Relaxed point defects in Pb4Zr3TiO12 (I4mm)

Each is one defect in a periodic cell, named by the atoms that it adds and removes. Nearby atoms may have rearranged, and its site needn't be the most stable one. Unless it was free, the lattice is the bulk crystal's, which may come from another functional.

One O vacancy (O47Pb16Ti4Zr12), loosely relaxed in r2SCAN:
79
Lattice="-8.1478 8.1478 0 8.1478 8.1478 0 0 8.1478 -8.5596" pbc="T T T"
Pb 1.992 10.174 -8.547
Pb -6.103 14.247 -8.542
Pb -2.004 18.411 -8.466
Pb -1.683 10.19 -8.4
Pb -2.047 14.464 -8.447
Pb -1.654 22.541 -8.359
O -0.074 12.028 -8.115
O -3.855 16.185 -8.079
O 4.251 16.242 -8.135
O -0.138 20.471 -8.092
O -0.207 8.15 -7.987
O 4.131 12.21 -8.003
O -4.036 12.343 -7.983
O -0.315 16.249 -8.042
Ti 4.093 12.24 -6.223
Ti -4.056 12.263 -6.211
Zr 0.08 12.229 -6.117
O 2.032 16.171 -6.08
Zr -4.043 16.32 -6.099
Zr -0.014 16.311 -6.062
Zr 4.107 16.336 -6.14
Zr 0.085 20.378 -6.105
Zr 0.016 8.167 -5.973
O 2.048 8.001 -5.906
O -4.071 10.268 -5.859
O 4.042 10.251 -5.86
O -6.026 12.244 -5.869
O 2.124 12.233 -5.875
O -0.224 6.095 -5.824
O -0.142 10.2 -5.804
O -2.12 12.208 -5.793
O 5.997 12.186 -5.773
O -0.161 14.241 -5.79
O 4.116 14.181 -5.783
O -0.171 18.347 -5.83
O -4.023 14.178 -5.742
O -2.065 8.137 -5.596
O -2.066 16.258 -5.568
Pb -2.091 10.393 -4.256
Pb -2.007 14.175 -4.254
Pb 2.237 14.233 -4.258
Pb 6.055 14.155 -4.284
Pb -5.847 10.437 -4.156
Pb 6.195 10.371 -4.221
Pb 2.286 6.242 -4.124
Pb 2.347 10.334 -4.131
O -0.069 4.01 -3.831
O -4.333 8.179 -3.845
O 3.804 8.152 -3.769
O -0.017 12.222 -3.833
O 0.191 8.118 -3.676
O -4.146 12.087 -3.732
O 3.944 12.159 -3.743
O 0.171 16.267 -3.738
Ti 0.077 16.306 -1.966
Ti -0.157 8.146 -1.927
Zr -4.113 8.158 -1.866
Zr 0.014 4.119 -1.832
Zr 4.278 8.141 -1.778
Zr 0.015 12.226 -1.848
O 3.746 6.154 -1.678
O -2.012 8.044 -1.724
O 6.244 8.069 -1.741
Zr 4.084 12.181 -1.741
Zr -4.077 12.276 -1.728
O -0.043 1.912 -1.55
O 2.018 3.772 -1.568
O -2.032 3.982 -1.564
O 0.097 6.193 -1.592
O 3.803 10.119 -1.582
O -2.038 12.179 -1.558
O -4.156 6.111 -1.538
O 0.017 10.075 -1.548
O 0.05 14.341 -1.521
O -6.178 8.181 -1.429
O -4.025 10.155 -1.404
O 2.011 12.277 -1.439
Pb 1.915 6.563 -0.001
Pb 1.918 9.852 -0.041

One O vacancy (O47Pb16Ti4Zr12, charge -2), loosely relaxed in r2SCAN:
79
Lattice="-8.1478 8.1478 0 8.1478 8.1478 0 0 8.1478 -8.5596" pbc="T T T"
Pb -1.96 14.275 -8.556
Pb -1.975 18.303 -8.554
Pb 1.867 14.319 -8.549
Pb 6.124 14.332 -8.547
Pb 1.868 18.31 -8.542
Pb 6.107 18.297 -8.543
Pb 1.954 9.995 -8.393
Pb -6.203 14.466 -8.345
O 0.043 12.312 -8.093
O -4.369 16.297 -8.07
O 0.064 16.269 -8.054
O 4.062 16.291 -8.102
O 0.057 20.335 -8.093
O -4.076 12.19 -7.994
O 4.057 12.243 -7.99
O 0.289 8.124 -7.942
Ti 4.095 12.192 -6.215
Ti -4.045 12.253 -6.217
Zr 0.021 12.203 -6.114
Zr -4.162 16.294 -6.087
Zr -0.029 16.295 -6.08
Zr 4.093 16.305 -6.121
Zr 0.003 20.394 -6.112
Zr 0.046 8.149 -5.973
O 4.203 10.301 -5.865
O -2.088 12.178 -5.873
O 6.063 12.253 -5.878
O -3.915 14.145 -5.876
O -2.01 8.128 -5.848
O -4.087 10.245 -5.825
O -0.135 10.204 -5.774
O 2.118 12.203 -5.826
O -6.02 12.262 -5.826
O 4.072 14.193 -5.82
O -2.091 16.319 -5.821
O 0.06 18.341 -5.801
O -0.108 6.09 -5.714
O -0.001 14.249 -5.748
O 2.039 16.256 -5.734
Pb 2.124 10.046 -4.394
Pb -6.039 14.379 -4.41
Pb -6.014 10.341 -4.309
Pb 6.037 10.286 -4.286
Pb -2.139 10.356 -4.257
Pb -2.091 14.135 -4.278
Pb 5.97 14.117 -4.255
Pb 2.166 14.161 -4.309
O -0.116 3.954 -3.815
O -4.056 8.115 -3.823
O 3.996 8.168 -3.833
O -3.916 12.134 -3.773
O -0.175 12.278 -3.808
O 4.232 12.311 -3.777
O 0.063 8.17 -3.672
O -0.088 16.324 -3.708
Zr -4.103 8.142 -1.859
Ti -0.016 8.154 -1.882
Ti -0.006 16.303 -1.944
Zr 0.022 4.035 -1.847
Zr 4.05 8.152 -1.819
Zr -4.089 12.226 -1.803
Zr 4.052 12.226 -1.811
Zr 0.018 12.272 -1.839
O -6.2 8.147 -1.618
O -0.028 1.955 -1.502
O 2.036 4.134 -1.526
O -3.989 6.12 -1.48
O 4.22 6.124 -1.496
O -0.037 6.191 -1.526
O 1.965 8.15 -1.524
O -1.973 8.162 -1.492
O 6.193 8.158 -1.466
O -0.029 10.11 -1.489
O -4.021 10.172 -1.473
O 4.217 10.178 -1.486
O 2.034 12.142 -1.534
O -0.054 14.346 -1.541
O -2.015 4.094 -1.407
O -2.019 12.176 -1.395

One O vacancy (O47Pb16Ti4Zr12, charge -1, atomic moments summing to 0.6 μB), loosely relaxed in r2SCAN:
79
Lattice="-8.1478 8.1478 0 8.1478 8.1478 0 0 8.1478 -8.5596" pbc="T T T"
Pb 1.952 14.362 -8.471
Pb -6.151 18.205 -8.515
Pb -1.728 18.265 -8.488
Pb 6.397 14.579 -8.442
Pb -1.564 10.427 -8.22
Pb -1.543 14.068 -8.233
O -4.146 16.39 -8.161
O 4.091 16.234 -8.149
O -0.162 20.333 -8.131
O -0.18 8.181 -7.996
O 4.149 12.149 -7.989
O -3.975 12.204 -8.014
O -0.125 16.185 -8.035
Ti -4.045 12.21 -6.242
Ti 4.097 12.207 -6.208
Zr -4.054 16.285 -6.177
Zr 4.1 16.322 -6.175
Zr 0.077 20.37 -6.148
Zr 0.041 8.152 -5.968
Zr 0.106 12.23 -5.98
O 2.096 12.231 -6.044
O -6.027 12.264 -5.955
Zr 0.041 16.301 -6.026
O -0.195 6.097 -5.854
O 2.056 8.178 -5.902
O 2.057 16.211 -5.908
O -0.195 18.34 -5.891
O -4.101 10.255 -5.807
O 4.08 10.251 -5.784
O -2.166 12.226 -5.763
O 6.009 12.214 -5.758
O -4.075 14.195 -5.816
O 4.089 14.181 -5.8
O -0.205 10.185 -5.75
O -0.214 14.27 -5.708
O -2.079 8.11 -5.628
O -2.073 16.309 -5.643
Pb 6.116 10.261 -4.315
Pb 6.089 14.166 -4.318
Pb -1.99 10.277 -4.183
Pb -5.78 14.114 -4.167
Pb -2.048 14.215 -4.234
Pb -5.749 10.249 -4.085
Pb 2.387 14.317 -4.087
Pb 2.396 10.143 -4.05
O 0.056 4.058 -3.908
O -4.3 8.139 -3.801
O 3.881 8.165 -3.816
O -0.068 12.19 -3.84
O 3.912 12.219 -3.768
O 0.075 8.186 -3.723
O -4.315 12.221 -3.707
O 0.075 16.33 -3.738
Zr 0.019 4.082 -1.977
Ti 0.006 16.359 -1.962
Ti 0.012 8.103 -1.938
Zr -3.972 8.15 -1.77
Zr 4.144 8.139 -1.789
Zr -0.005 12.244 -1.831
Zr 4.107 12.224 -1.772
O -4.344 6.128 -1.667
O -0.075 6.183 -1.664
O 6.18 8.036 -1.724
O -1.967 8.359 -1.747
O -4.434 10.163 -1.663
O 3.754 10.174 -1.694
Zr -4.076 12.224 -1.679
O -0.006 1.976 -1.612
O -2.007 4.04 -1.586
O 3.92 6.106 -1.607
O -2.062 11.992 -1.635
O -6.275 8.113 -1.472
O 1.91 8.102 -1.475
O 0.078 10.111 -1.496
O -0.035 14.32 -1.536
O 1.998 12.236 -1.392
O 1.944 4.121 -1.299
Pb -6.136 6.211 -0.038
Pb 2.002 10.104 -0.043

One O vacancy (O47Pb16Ti4Zr12, charge +1, atomic moments summing to 0.5 μB), loosely relaxed in r2SCAN:
79
Lattice="-8.1478 8.1478 0 8.1478 8.1478 0 0 8.1478 -8.5596" pbc="T T T"
Pb 1.936 14.445 -8.552
Pb -6.079 14.292 -8.526
Pb 1.942 18.229 -8.539
Pb -6.076 18.28 -8.531
Pb -2.01 18.419 -8.506
Pb -1.921 14.059 -8.448
Pb -1.598 10.103 -8.327
Pb -1.599 22.48 -8.322
O -0.059 16.298 -8.154
O 4.096 16.305 -8.156
O -0.221 12.216 -8.084
O -4.05 16.33 -8.127
O -0.172 20.442 -8.095
O -0.181 8.129 -7.963
O 4.198 12.136 -7.988
O -3.967 12.272 -7.999
Ti -4.052 12.242 -6.215
Ti 4.098 12.194 -6.203
Zr -4.05 16.3 -6.165
Zr 0.005 16.297 -6.166
Zr 0.1 12.22 -6.067
Zr 4.093 16.301 -6.146
Zr 0.076 20.37 -6.087
O -6.03 12.193 -5.96
O 2.123 12.261 -5.989
Zr 0.026 8.15 -5.934
O 2.047 8.14 -5.851
O -0.263 10.201 -5.904
O -0.194 14.251 -5.863
O 2.031 16.217 -5.943
O -0.149 18.331 -5.853
O -0.219 6.096 -5.849
O 4.075 10.246 -5.798
O -4.07 10.257 -5.822
O -4.082 14.199 -5.816
O 4.106 14.178 -5.823
O 6.012 12.188 -5.74
O -2.163 12.256 -5.744
O -2.06 16.303 -5.673
O -2.083 8.132 -5.63
Pb -2.1 10.32 -4.278
Pb 6.035 14.131 -4.283
Pb -1.978 14.187 -4.296
Pb -1.965 18.4 -4.29
Pb -5.874 10.315 -4.215
Pb 2.277 14.223 -4.249
Pb 2.384 10.13 -4.073
Pb -5.785 14.297 -4.12
O -0.009 12.248 -3.857
O 0.038 4.014 -3.846
O -4.286 8.126 -3.838
O -4.267 12.205 -3.752
O 3.902 12.23 -3.768
O 3.819 8.151 -3.743
O 0.093 16.294 -3.738
O 0.12 8.16 -3.648
Ti 0.077 16.287 -1.974
Zr 0.027 4.06 -1.869
Ti -0.193 8.155 -1.871
Zr 0.017 12.227 -1.868
Zr -4.103 8.136 -1.843
Zr 4.071 12.179 -1.793
Zr -4.084 12.275 -1.767
Zr 4.305 8.149 -1.738
O -2.018 8.231 -1.693
O 6.252 8.179 -1.677
O -2.039 4.121 -1.596
O 0.036 6.204 -1.551
O 3.792 6.175 -1.624
O 0.121 10.099 -1.557
O 3.722 10.122 -1.646
O -2.042 12.104 -1.6
O 0.037 1.959 -1.513
O -4.159 6.104 -1.5
O -6.195 8.128 -1.472
O -4.199 10.188 -1.507
O -0.007 14.336 -1.547
O 2.006 4.041 -1.353
O 2.008 12.287 -1.365

One O vacancy (O47Pb16Ti4Zr12, charge +2), loosely relaxed in r2SCAN:
79
Lattice="-8.1478 8.1478 0 8.1478 8.1478 0 0 8.1478 -8.5596" pbc="T T T"
Pb -1.822 14.05 -8.463
Pb -6.043 14.31 -8.522
Pb -6.035 18.256 -8.516
Pb -1.916 18.465 -8.525
Pb 2.16 18.534 -8.362
Pb -1.598 10.133 -8.314
Pb 2.193 14.039 -8.333
O 0.049 16.286 -8.252
Pb -1.606 22.433 -8.327
O 3.885 16.305 -8.183
O -0.198 12.192 -8.079
O -4.061 16.321 -8.149
O -0.164 20.455 -8.093
O -0.162 8.132 -7.955
O -4.076 12.167 -7.987
O 4.079 12.279 -7.973
Zr 0.013 16.297 -6.267
Ti 4.092 12.186 -6.155
Ti -4.06 12.257 -6.174
Zr -4.032 16.296 -6.195
Zr 4.079 16.299 -6.15
Zr 0.067 20.381 -6.059
Zr 0.032 8.147 -5.955
O -6.052 12.142 -5.977
Zr 0.076 12.205 -6.033
O 2.096 12.326 -5.986
O -0.166 14.269 -5.889
O 2.013 16.272 -5.852
O -0.134 18.32 -5.884
O -0.215 6.101 -5.801
O 2.059 8.15 -5.834
O -4.078 10.243 -5.845
O -0.242 10.194 -5.844
O 4.042 10.251 -5.842
O 6.004 12.194 -5.775
O -2.158 12.259 -5.78
O -4.114 14.199 -5.848
O 4.08 14.204 -5.835
O -2.038 16.304 -5.726
O -2.083 8.141 -5.63
Pb -5.949 10.219 -4.259
Pb -2.135 10.279 -4.293
Pb -1.938 14.202 -4.304
Pb 6.023 14.161 -4.285
Pb -1.929 18.384 -4.304
Pb 2.208 14.254 -4.248
Pb 2.337 10.067 -4.066
Pb -5.822 14.361 -4.102
O -0.006 3.967 -3.852
O -0.034 12.313 -3.852
O -4.272 8.158 -3.848
O -4.227 12.213 -3.816
O 3.93 12.222 -3.822
O 3.811 8.146 -3.724
O 0.058 16.296 -3.714
O 0.278 8.156 -3.565
Zr 0.035 4.069 -1.876
Zr -4.107 8.139 -1.854
Zr 0.033 12.215 -1.866
Zr 4.082 12.196 -1.854
Zr -4.072 12.255 -1.851
Ti 0.063 16.293 -1.948
Ti -0.214 8.15 -1.804
O -2.008 8.205 -1.761
Zr 4.314 8.149 -1.715
O -2.039 4.068 -1.56
O 3.706 6.178 -1.628
O 6.248 8.168 -1.641
O 3.671 10.115 -1.648
O -2.04 12.204 -1.557
O 0.017 1.955 -1.499
O -4.153 6.097 -1.529
O 0.034 6.176 -1.541
O -6.182 8.155 -1.488
O 0.086 10.118 -1.527
O -4.135 10.204 -1.5
O 0.001 14.345 -1.524
O 2.021 4.004 -1.355
O 2.022 12.302 -1.369

One interstitial Pb atom (O48Pb17Ti4Zr12, charge +2), loosely relaxed in r2SCAN:
81
Lattice="-8.1478 8.1478 0 8.1478 8.1478 0 0 8.1478 -8.5596" pbc="T T T"
Pb 2.01 14.207 -8.502
Pb 6.075 14.229 -8.493
Pb -6.199 14.361 -8.532
Pb -6.09 18.16 -8.537
Pb -2.107 18.242 -8.518
Pb 6.076 18.08 -8.382
Pb 2.04 18.268 -8.297
O -0.025 8.104 -8.175
O 4.185 12.065 -8.187
O -4.08 16.398 -8.181
O -0.049 12.364 -8.137
O -0.023 16.305 -8.134
O 4.203 16.455 -8.12
O -0.165 20.555 -8.083
O -3.965 12.083 -7.966
Ti 4.016 12.092 -6.447
O 3.844 14.154 -6.324
Zr 0.028 8.188 -6.217
Ti -4.02 12.17 -6.161
Zr 0.029 12.228 -6.158
Zr -4.075 16.3 -6.179
Zr 4.064 16.252 -6.153
O 2.143 11.956 -6.071
Zr -0.032 16.366 -6.144
Zr -0.086 20.414 -6.1
O 2.046 8.381 -5.961
O 4.303 10.235 -5.992
O -6.053 12.135 -5.92
O -4.155 14.188 -5.908
O 2.032 16.599 -5.939
O -0.18 18.389 -5.852
O 0.18 6.178 -5.756
O -0.166 10.215 -5.814
O -3.952 10.275 -5.819
O -2.081 12.35 -5.806
O 0.136 14.284 -5.774
O -2.041 16.099 -5.848
O -2.03 8.146 -5.749
O 5.918 12.371 -5.739
Pb -2.056 10.102 -4.279
Pb -6.007 10.229 -4.303
Pb -5.829 14.046 -4.305
Pb -2.155 14.224 -4.325
Pb 2.054 10.275 -4.228
Pb 5.884 10.379 -4.217
Pb 4.531 13.863 -4.157
O -4.168 8.24 -3.875
O 4.043 8.183 -3.877
O -4.171 12.312 -3.896
Pb 1.471 14.359 -3.869
O 0.074 4.132 -3.797
O 0.221 12.292 -3.805
Pb -0.924 6.351 -3.664
O 0.061 16.231 -3.715
O 0.137 8.338 -3.574
O 3.903 11.781 -3.601
Zr 4.092 8.136 -1.887
Zr -4.06 8.152 -1.862
Zr -4.068 12.219 -1.907
Ti -0.049 16.323 -1.873
Zr 0.017 3.95 -1.766
Zr 0.01 12.214 -1.768
Ti 0.143 8.324 -1.699
O 0.253 14.327 -1.683
O -0.104 1.935 -1.569
O -2.018 4.351 -1.645
O 0.153 6.232 -1.57
O 6.211 7.973 -1.595
O -1.949 8.064 -1.608
O -6.178 8.252 -1.55
O -3.957 10.194 -1.611
O -2.026 12.402 -1.614
O 2.054 4.019 -1.462
O -4.248 6.097 -1.546
O 2.036 8.365 -1.451
O 4.387 10.127 -1.473
Zr 4.076 12.137 -1.55
O 3.969 6.121 -1.442
O -0.09 10.17 -1.44
O 2.03 12.066 -1.285
Pb -1.836 6.196 -0.001

One interstitial Pb atom (O48Pb17Ti4Zr12, charge +4), loosely relaxed in r2SCAN:
81
Lattice="-8.1478 8.1478 0 8.1478 8.1478 0 0 8.1478 -8.5596" pbc="T T T"
Pb 2.026 14.142 -8.5
Pb -6.193 14.346 -8.518
Pb -1.944 14.288 -8.54
Pb 6.079 14.287 -8.541
Pb 6.039 18.047 -8.475
Pb -6.122 18.055 -8.486
Pb -2.149 18.475 -8.449
Pb 2.095 18.484 -8.29
O -0.062 8.177 -8.159
O -4.075 16.455 -8.165
O 4.078 12.017 -8.097
O -0.11 12.263 -8.123
O -0.14 16.411 -8.135
O 4.13 16.448 -8.123
O -0.133 20.379 -8.059
O -4.07 11.993 -7.971
Ti 3.905 12.061 -6.329
Zr -0.045 8.179 -6.207
Ti -4.035 12.138 -6.168
Zr -4.096 16.276 -6.173
Zr 4.008 16.323 -6.151
Zr -0.035 12.211 -6.128
O 3.877 14.139 -6.103
Zr -0.059 16.361 -6.127
Zr -0.097 20.417 -6.094
O 2.01 8.395 -5.973
O 2.05 12.002 -6.041
O -4.136 14.177 -5.969
O -6.087 12.139 -5.875
O -2.092 8.191 -5.775
O 4.167 10.239 -5.828
O -2.143 12.255 -5.804
O 5.923 12.307 -5.775
O 0.017 14.291 -5.842
O 1.97 16.487 -5.805
O 0.042 6.175 -5.7
O -4.081 10.24 -5.714
O -0.137 10.192 -5.701
O -2.074 16.291 -5.706
O -0.135 18.393 -5.637
Pb 1.996 10.121 -4.266
Pb -6.129 10.278 -4.283
Pb 5.058 13.948 -4.348
Pb -5.72 14.052 -4.286
Pb -2.098 14.187 -4.266
Pb -2.014 10.116 -4.214
Pb 5.961 10.203 -4.23
Pb 1.659 14.363 -4.058
O 3.93 8.08 -3.865
O -4.172 12.377 -3.855
O 4.005 15.929 -3.859
O 0.048 12.348 -3.831
O 0.033 4.254 -3.72
O 3.864 12.311 -3.735
O 0.013 16.149 -3.713
O 0.105 8.308 -3.59
Pb -0.626 6.355 -3.486
Zr 3.997 8.136 -1.868
Zr -4.107 12.189 -1.872
Ti -0.049 16.253 -1.901
Zr -4.034 8.102 -1.833
Zr -0.023 12.262 -1.828
Zr -0.016 3.87 -1.656
O -1.942 7.877 -1.7
O -3.899 10.151 -1.699
Zr 4.058 12.193 -1.688
O -0.14 1.886 -1.649
O -2.046 4.358 -1.617
O 6.145 7.986 -1.598
O -6.187 8.189 -1.563
O 4.281 10.167 -1.599
O 0.138 14.32 -1.553
O 0.16 6.196 -1.482
Ti 0.071 8.406 -1.501
O -0.246 10.198 -1.549
O -2.073 12.407 -1.516
O 2.026 3.994 -1.434
O -4.238 6.09 -1.351
O 3.902 6.11 -1.419
O 1.95 8.398 -1.436
O 1.996 12.078 -1.352

One interstitial Pb atom (O48Pb17Ti4Zr12), loosely relaxed in r2SCAN:
81
Lattice="-8.1478 8.1478 0 8.1478 8.1478 0 0 8.1478 -8.5596" pbc="T T T"
Pb 1.906 14.375 -8.523
Pb 6.212 14.383 -8.531
Pb 6.053 18.211 -8.463
Pb -6.049 14.337 -8.371
Pb -6.136 18.11 -8.429
Pb 2.007 18.367 -8.441
Pb -1.923 18.394 -8.262
O -0.202 8.22 -8.192
O -3.946 12.131 -8.154
O -0.315 12.271 -8.136
O -4.303 16.312 -8.113
O -0.24 16.288 -8.085
O 4.202 16.366 -8.126
O -0.255 20.289 -8.119
O 4.193 12.224 -7.935
Ti -4.06 12.189 -6.404
O -4.455 14.151 -6.353
Zr -0.109 8.18 -6.25
O -7.923 14.252 -6.331
Zr -0.09 12.193 -6.161
Zr 0.01 20.381 -6.157
O -6.048 11.892 -6.065
Ti 3.989 12.198 -6.147
Zr -4.135 16.321 -6.145
Zr -0.058 16.318 -6.107
Zr 4.018 16.317 -6.13
O -0.437 10.199 -5.956
O -3.834 10.256 -5.99
O 4.262 10.267 -5.967
O 2.017 12.091 -5.994
O 1.973 16.528 -6.026
O -0.473 18.334 -5.998
O 1.919 8.488 -5.902
O 3.806 14.198 -5.887
O -2.084 7.857 -5.765
O -2.23 12.444 -5.753
O 0.106 14.25 -5.814
O 6.004 12.418 -5.661
O -2.152 16.038 -5.728
Pb 6.01 10.35 -4.273
Pb 2.044 14.045 -4.296
Pb -6.043 10.32 -4.179
Pb -2.224 10.377 -4.219
Pb 1.984 10.069 -4.127
Pb 5.713 14.23 -4.146
Pb -4.722 14.058 -4.01
Pb -1.685 14.305 -4.02
O -4.197 8.314 -3.864
O 3.832 12.179 -3.887
O 0.153 3.838 -3.821
Pb 0.575 6.238 -3.845
O 3.811 8.417 -3.809
O -0.007 12.176 -3.841
O -0.021 16.346 -3.753
O -4.293 11.799 -3.567
O 0.068 8.553 -3.511
Zr -4.113 8.17 -1.867
Zr 4.019 12.243 -1.897
Ti -0.009 16.311 -1.941
O -2.083 4.261 -1.781
Zr 4.028 8.207 -1.788
Zr -0.032 12.273 -1.823
Zr -0.049 3.933 -1.739
O 6.103 8.057 -1.698
Ti -0.093 8.345 -1.695
O -0.156 1.941 -1.568
O -2.034 8.102 -1.621
O -6.257 8.258 -1.576
O -2.089 12.342 -1.625
O -0.024 14.352 -1.601
O -4.218 6.138 -1.499
O 3.862 6.127 -1.454
O 0.058 6.216 -1.513
O 4.075 10.223 -1.504
Zr -4.12 12.142 -1.542
O 1.914 8.259 -1.378
O -0.092 10.198 -1.365
O 1.989 12.173 -1.401
O 1.952 4.043 -1.284
O -4.149 10.137 -1.31
Pb -1.974 6.167 -0.01

One interstitial Pb atom (O48Pb17Ti4Zr12, charge +1, atomic moments summing to 0.7 μB), loosely relaxed in r2SCAN:
81
Lattice="-8.1478 8.1478 0 8.1478 8.1478 0 0 8.1478 -8.5596" pbc="T T T"
Pb -6.099 18.191 -8.556
Pb 1.977 14.222 -8.505
Pb -1.837 14.348 -8.546
Pb -6.218 14.403 -8.541
Pb -2.044 18.276 -8.535
Pb -2.028 22.372 -8.523
Pb 6.046 18.099 -8.354
Pb 2.012 18.188 -8.344
O 4.163 12.042 -8.212
O -4.126 16.408 -8.173
O 0.036 8.145 -8.146
O 0.023 12.38 -8.138
O 0.03 16.312 -8.128
O 4.165 16.459 -8.102
O -0.145 20.488 -8.109
O -3.966 12.095 -7.943
Ti 4.073 12.128 -6.473
O 3.97 14.151 -6.411
Zr 0.052 8.2 -6.187
Zr 0.06 12.231 -6.159
Zr -4.059 16.325 -6.178
Ti -4.031 12.17 -6.14
Zr 4.091 16.23 -6.148
Zr -0.016 16.35 -6.147
Zr -0.066 20.38 -6.128
O 4.237 10.231 -5.96
O 2.186 12.021 -6.016
O 2.064 8.246 -5.858
O -6.04 12.152 -5.898
O -4.13 14.189 -5.894
O -2.033 16.097 -5.892
O 2.058 16.536 -5.895
O -0.109 18.365 -5.894
O 0.137 6.148 -5.825
O -2.008 8.176 -5.777
O -0.106 10.217 -5.841
O -3.956 10.27 -5.823
O -2.06 12.323 -5.816
O 5.953 12.274 -5.835
O 0.112 14.276 -5.828
Pb -2.042 10.132 -4.284
Pb -5.986 10.191 -4.304
Pb -5.886 14.115 -4.349
Pb -2.195 14.21 -4.345
Pb 2.117 10.325 -4.235
Pb 5.912 10.398 -4.219
Pb 4.224 13.897 -4.078
O 4.103 8.151 -3.862
O -4.117 8.286 -3.852
O -4.127 12.323 -3.906
O -0.015 4.081 -3.82
Pb -1.09 6.273 -3.779
O 0.215 12.215 -3.809
Pb 1.331 14.362 -3.836
O -0.005 16.345 -3.68
O 0.064 8.337 -3.6
O 4 11.698 -3.538
Zr 4.099 8.137 -1.875
Zr -4.061 12.233 -1.921
Zr 0.017 3.99 -1.784
Zr -4.046 8.173 -1.834
Ti 0.118 8.272 -1.77
Zr 0.022 12.187 -1.767
Ti -0.064 16.375 -1.848
O -2.004 4.318 -1.571
O 0.105 6.246 -1.582
O -1.951 8.113 -1.559
O -6.176 8.224 -1.57
O -4.005 10.206 -1.614
O -2.019 12.34 -1.605
O 0.148 14.342 -1.621
O -0.056 1.98 -1.519
O 2.057 4.078 -1.516
O -4.18 6.111 -1.505
O 6.203 8.051 -1.525
O 2.032 8.319 -1.499
Zr 4.091 12.134 -1.506
O 4.029 6.125 -1.443
O 4.321 10.121 -1.4
O -0.059 10.16 -1.439
O 2.039 12.134 -1.334

One interstitial Pb atom (O48Pb17Ti4Zr12, charge +3, atomic moments summing to 0.9 μB), loosely relaxed in r2SCAN:
81
Lattice="-8.1478 8.1478 0 8.1478 8.1478 0 0 8.1478 -8.5596" pbc="T T T"
Pb 2.005 14.166 -8.483
Pb 6.072 14.276 -8.532
Pb -6.181 14.362 -8.527
Pb -6.117 18.104 -8.495
Pb -2.133 18.432 -8.45
Pb 6.055 18.048 -8.441
Pb 2.05 18.441 -8.261
O -0.074 8.164 -8.171
O -4.098 16.39 -8.167
O 4.123 12.069 -8.112
O -0.12 12.273 -8.129
O -0.135 16.387 -8.126
O 4.187 16.403 -8.11
O -0.17 20.404 -8.053
O -4.048 12.038 -7.973
Ti 3.928 12.07 -6.352
Zr -0.023 8.18 -6.221
Ti -4.036 12.137 -6.167
Zr -4.104 16.275 -6.173
O 2.065 11.959 -6.079
Zr -0.023 12.207 -6.142
O 3.836 14.129 -6.098
Zr 4.02 16.285 -6.135
Zr -0.066 16.359 -6.127
Zr -0.12 20.418 -6.079
O 2.01 8.423 -5.975
O 4.233 10.229 -5.924
O -6.076 12.121 -5.895
O -4.156 14.179 -5.928
O 1.979 16.503 -5.864
O 0.113 6.175 -5.781
O -4.033 10.245 -5.769
O -2.135 12.3 -5.796
O 0.049 14.28 -5.827
O -2.066 8.167 -5.743
O -0.181 10.199 -5.742
O 5.919 12.323 -5.738
O -2.078 16.215 -5.729
O -0.149 18.38 -5.697
Pb -6.121 10.257 -4.3
Pb -5.762 14.017 -4.289
Pb -2.121 14.184 -4.287
Pb -2.034 10.075 -4.225
Pb 1.995 10.144 -4.229
Pb 5.901 10.263 -4.232
Pb 4.884 13.889 -4.194
Pb 1.594 14.363 -4.02
O -4.171 7.996 -3.864
O 3.928 8.153 -3.857
O -4.193 12.34 -3.857
O 0.083 4.181 -3.755
O 0.114 12.339 -3.818
O 3.838 12.042 -3.695
O 0.04 16.159 -3.712
Pb -0.691 6.394 -3.548
O 0.148 8.394 -3.546
Zr 4.017 8.137 -1.859
Zr -4.105 12.2 -1.87
Ti -0.054 16.276 -1.892
Zr -4.05 8.128 -1.841
Zr -0.021 12.26 -1.809
Zr -0.017 3.904 -1.708
O -1.952 7.954 -1.667
O -0.138 1.903 -1.625
O -2.049 4.355 -1.643
O 6.16 7.974 -1.608
O -3.94 10.171 -1.627
Zr 4.052 12.155 -1.632
O -2.067 12.406 -1.556
O 0.174 14.323 -1.575
O -4.268 6.085 -1.48
O 0.165 6.211 -1.472
O -6.197 8.215 -1.547
Ti 0.091 8.398 -1.54
O 4.302 10.145 -1.536
O -0.197 10.205 -1.474
O 2.025 3.996 -1.42
O 3.897 6.113 -1.439
O 1.975 8.398 -1.395
O 1.993 12.065 -1.306
Pb -1.899 6.165 -0.002
